Relaxed structures: Imm2 SrSi6N8(110) on P-3m1 MgCl2(0001)

2 cells of SrSi6N8(110) on 5 of MgCl2(0001), with [1-1-1] along [1-100]; the film is strained by +1.5% and −4.5% in the plane and +1.2% along its normal. The learned potential PET-MAD placed the film on the substrate, for up to three pairs of terminations. DFT then relaxed up to 6 Å on each side of the interface, with the rest of the substrate held and the rest of the film rigid, and the same atoms of each slab alone.

The interface (40 Cl, 20 Mg, 64 N, 48 Si and 8 Sr atoms), relaxed in r2SCAN+rVV10:
180
Lattice="0 6.261 0 -9.0369 -3.1305 0 0 0 60.48" pbc="T T F"
Cl -7.233 -2.091 6.633
Cl -5.426 1.04 6.633
Cl -1.811 1.04 6.633
Cl -3.618 4.17 6.633
Cl -0.004 4.17 6.633
Mg -7.236 -0.005 8.011
Mg -3.621 -0.005 8.011
Mg -5.429 3.126 8.011
Mg -1.814 3.126 8.011
Mg -0.006 6.256 8.011
Cl -5.427 -1.048 9.376
Cl -7.234 2.082 9.376
Cl -3.62 2.082 9.376
Cl -0.005 2.082 9.376
Cl -1.812 5.213 9.376
Cl -7.229 -2.087 12.469
Cl -5.422 1.044 12.469
Cl -1.807 1.043 12.469
Cl -3.615 4.174 12.469
Cl 0 4.174 12.469
Mg -7.229 0 13.836
Mg -3.615 0 13.836
Mg 0 0 13.836
Mg -5.422 3.13 13.836
Mg -1.807 3.131 13.836
Cl -5.422 -1.044 15.202
Cl -7.229 2.087 15.202
Cl -3.615 2.087 15.202
Cl 0 2.087 15.202
Cl -1.807 5.218 15.202
Cl -7.229 -2.087 18.314
Cl -5.422 1.044 18.314
Cl -1.807 1.043 18.314
Cl -3.615 4.174 18.314
Cl 0 4.174 18.314
Mg -7.229 0 19.68
Mg -3.615 0 19.68
Mg 0 0 19.68
Mg -5.422 3.13 19.68
Mg -1.807 3.131 19.68
Cl -5.422 -1.044 21.046
Cl -7.229 2.087 21.046
Cl -3.615 2.087 21.046
Cl 0 2.087 21.046
Cl -1.807 5.218 21.046
Cl -7.224 -2.118 24.132
Cl -9.028 0.975 24.131
Cl -5.438 0.976 24.14
Cl -1.791 0.951 24.105
Cl -3.618 4.116 24.103
Mg -1.798 3.056 25.443
Mg -3.624 -0.074 25.478
Mg -9.019 3.072 25.484
Mg -5.431 3.064 25.498
Mg -7.224 -0.054 25.564
Cl -3.563 2.026 26.802
Cl -5.402 -1.14 26.883
Cl -0.018 2.016 26.882
Cl -7.261 2.051 26.863
Cl -1.827 5.141 26.876
N -5.368 1.16 29.268
Si -2.901 3.979 29.777
N -1.427 3.331 30.019
Si -4.856 2.541 30.106
N -3.067 -0.711 30.401
Si -4.585 0.246 30.408
N -7.809 -0.69 30.553
Si -0.368 2.23 30.554
N -6.009 3.279 31.077
N -3.692 1.607 31.183
Si -6.716 -1.532 31.53
Si -2.49 0.474 31.6
N -0.856 0.976 31.67
N -5.427 -0.421 31.771
Sr -7.508 1.488 32.037
Sr -3.59 3.255 32.979
N -7.537 -1.56 33.144
N -3.018 -0.017 33.194
Si -4.78 -0.03 33.317
Si -0.24 1.464 33.298
N -5.62 1.333 33.77
N -1.171 2.795 33.768
N -5.033 -1.354 34.45
N -0.501 0.189 34.447
Si -6.75 -1.571 34.714
Si -2.193 0.007 34.735
Si -5.668 1.95 35.297
Si -1.15 3.515 35.297
N -6.917 3.154 35.459
N -2.399 4.719 35.459
N -8.625 1.045 35.637
N -4.106 2.61 35.637
Si -8.569 2.746 35.814
Si -4.051 4.312 35.814
Si -7.427 0.02 36.34
Si -2.908 1.585 36.34
N -6.003 0.947 36.69
N -1.485 2.513 36.69
N -4.631 -1.486 37.308
N -0.113 0.079 37.308
Si -4.912 0.086 37.769
Si -0.394 1.651 37.769
N -7.937 -0.601 37.867
N -3.418 0.964 37.867
Sr -6.264 3.158 38.625
Sr -1.746 4.724 38.625
N -5.7 0.261 39.315
N -1.181 1.827 39.315
Si -7.431 0.038 39.406
Si -2.913 1.603 39.406
N -8.329 1.373 39.843
N -3.811 2.939 39.843
N -7.657 -1.285 40.519
N -3.138 0.28 40.519
Si -4.844 0.124 40.836
Si -0.326 1.689 40.836
Si -8.296 2.06 41.368
Si -3.777 3.625 41.368
N -5.026 -1.432 41.53
N -0.507 0.134 41.53
N -6.734 2.72 41.708
N -2.215 4.285 41.708
Si -6.678 -1.839 41.884
Si -2.16 -0.274 41.884
Si -5.535 1.695 42.41
Si -1.017 3.26 42.41
N -8.631 1.058 42.76
N -4.112 2.623 42.76
N -7.258 -1.376 43.378
N -2.74 0.189 43.378
Si -7.54 0.196 43.84
Si -3.021 1.761 43.84
N -6.046 1.074 43.938
N -1.527 2.639 43.938
Sr -8.892 -2.992 44.695
Sr -4.373 -1.427 44.695
N -8.327 0.372 45.385
N -3.809 1.937 45.385
Si -5.54 1.713 45.477
Si -1.022 3.278 45.477
N -6.438 3.049 45.914
N -1.92 4.614 45.914
N -5.766 0.391 46.59
N -1.247 1.956 46.59
Si -7.472 0.234 46.906
Si -2.953 1.8 46.906
Si -6.405 3.735 47.438
Si -1.886 5.3 47.438
N -7.653 -1.322 47.6
N -3.135 0.244 47.6
N -4.842 4.396 47.778
N -0.324 5.961 47.778
Si -4.787 -0.164 47.955
Si -0.269 1.401 47.955
Si -8.176 1.813 48.485
Si -3.657 3.379 48.485
N -6.75 2.728 48.839
N -2.232 4.294 48.839
N -5.375 0.279 49.447
N -0.857 1.844 49.447
Si -5.668 1.853 49.913
Si -1.15 3.418 49.913
N -8.725 1.207 49.981
N -4.206 2.773 49.981
Sr -7.153 -1.352 50.781
Sr -2.634 0.214 50.781
N -6.451 1.872 51.487
N -1.933 3.438 51.487
Si -8.18 1.634 51.595
Si -3.662 3.2 51.595
N -8.931 3.089 52.051
N -4.412 4.654 52.051
N -8.395 0.221 52.455
N -3.876 1.786 52.455
Si -5.404 1.331 52.768
Si -0.886 2.896 52.768
Si -5.046 -1.262 53.555
Si -0.527 0.304 53.555
N -5.808 0.158 53.856
N -1.29 1.723 53.856

The strained slab of Imm2 SrSi6N8(110) alone (64 N, 48 Si and 8 Sr atoms), relaxed in r2SCAN+rVV10:
120
Lattice="0 6.261 0 -9.0369 -3.1305 0 0 0 38.4" pbc="T T F"
N -5.335 1.14 6.895
Si -2.899 3.953 7.445
N -1.422 3.297 7.633
Si -4.854 2.521 7.746
N -3.055 -0.735 8.066
Si -4.574 0.232 8.056
N -7.803 -0.696 8.223
Si -0.36 2.221 8.212
N -6 3.264 8.728
N -3.686 1.592 8.838
Si -6.705 -1.546 9.187
Si -2.483 0.462 9.259
N -0.851 0.97 9.33
N -5.417 -0.432 9.425
Sr -7.498 1.477 9.708
Sr -3.594 3.234 10.639
N -7.526 -1.572 10.804
N -3.009 -0.024 10.854
Si -4.771 -0.042 10.972
Si -0.23 1.456 10.956
N -5.608 1.322 11.429
N -1.161 2.787 11.426
N -5.024 -1.363 12.109
N -0.491 0.181 12.107
Si -6.74 -1.58 12.373
Si -2.183 -0.003 12.394
Si -5.657 1.941 12.956
Si -1.138 3.506 12.956
N -6.905 3.145 13.118
N -2.387 4.71 13.118
N -8.613 1.036 13.296
N -4.095 2.601 13.296
Si -8.558 2.737 13.472
Si -4.039 4.303 13.472
Si -7.415 0.011 13.998
Si -2.897 1.576 13.998
N -5.992 0.938 14.348
N -1.473 2.504 14.348
N -4.619 -1.495 14.966
N -0.101 0.07 14.966
Si -4.901 0.077 15.428
Si -0.382 1.642 15.428
N -7.925 -0.61 15.526
N -3.407 0.955 15.526
Sr -6.253 3.149 16.283
Sr -1.734 4.715 16.283
N -5.688 0.252 16.973
N -1.17 1.818 16.973
Si -7.419 0.028 17.065
Si -2.901 1.594 17.065
N -8.318 1.364 17.502
N -3.799 2.93 17.502
N -7.645 -1.294 18.178
N -3.127 0.271 18.178
Si -4.833 0.115 18.494
Si -0.314 1.68 18.494
Si -8.284 2.051 19.026
Si -3.766 3.616 19.026
N -5.014 -1.441 19.189
N -0.496 0.124 19.189
N -6.722 2.711 19.366
N -2.204 4.276 19.366
Si -6.667 -1.848 19.543
Si -2.148 -0.283 19.543
Si -5.524 1.686 20.069
Si -1.005 3.251 20.069
N -8.619 1.048 20.419
N -4.101 2.614 20.419
N -7.247 -1.385 21.037
N -2.728 0.18 21.037
Si -7.528 0.187 21.498
Si -3.01 1.752 21.498
N -6.034 1.065 21.596
N -1.516 2.63 21.596
Sr -8.88 -3.001 22.354
Sr -4.362 -1.436 22.354
N -8.316 0.362 23.044
N -3.797 1.928 23.044
Si -5.528 1.704 23.135
Si -1.01 3.269 23.135
N -6.427 3.04 23.573
N -1.908 4.605 23.573
N -5.754 0.381 24.248
N -1.236 1.947 24.248
Si -7.46 0.225 24.565
Si -2.942 1.79 24.565
Si -6.393 3.726 25.097
Si -1.875 5.291 25.097
N -7.642 -1.331 25.259
N -3.123 0.234 25.259
N -4.831 4.386 25.437
N -0.312 5.952 25.437
Si -4.776 -0.173 25.613
Si -0.257 1.392 25.613
Si -8.164 1.804 26.144
Si -3.646 3.37 26.144
N -6.739 2.719 26.497
N -2.22 4.285 26.497
N -5.363 0.27 27.105
N -0.845 1.835 27.105
N -8.713 1.198 27.639
Si -5.657 1.844 27.572
N -4.195 2.764 27.639
Si -1.138 3.409 27.572
Sr -7.141 -1.361 28.439
Sr -2.623 0.204 28.439
N -6.439 1.863 29.145
N -1.921 3.428 29.145
Si -8.168 1.625 29.254
Si -3.65 3.19 29.254
N -8.919 3.08 29.709
N -4.401 4.645 29.709
N -8.383 0.211 30.114
N -3.865 1.777 30.114
Si -5.393 1.322 30.426
Si -0.875 2.887 30.426
Si -5.034 -1.271 31.214
Si -0.516 0.294 31.214
N -5.797 0.149 31.515
N -1.278 1.714 31.515
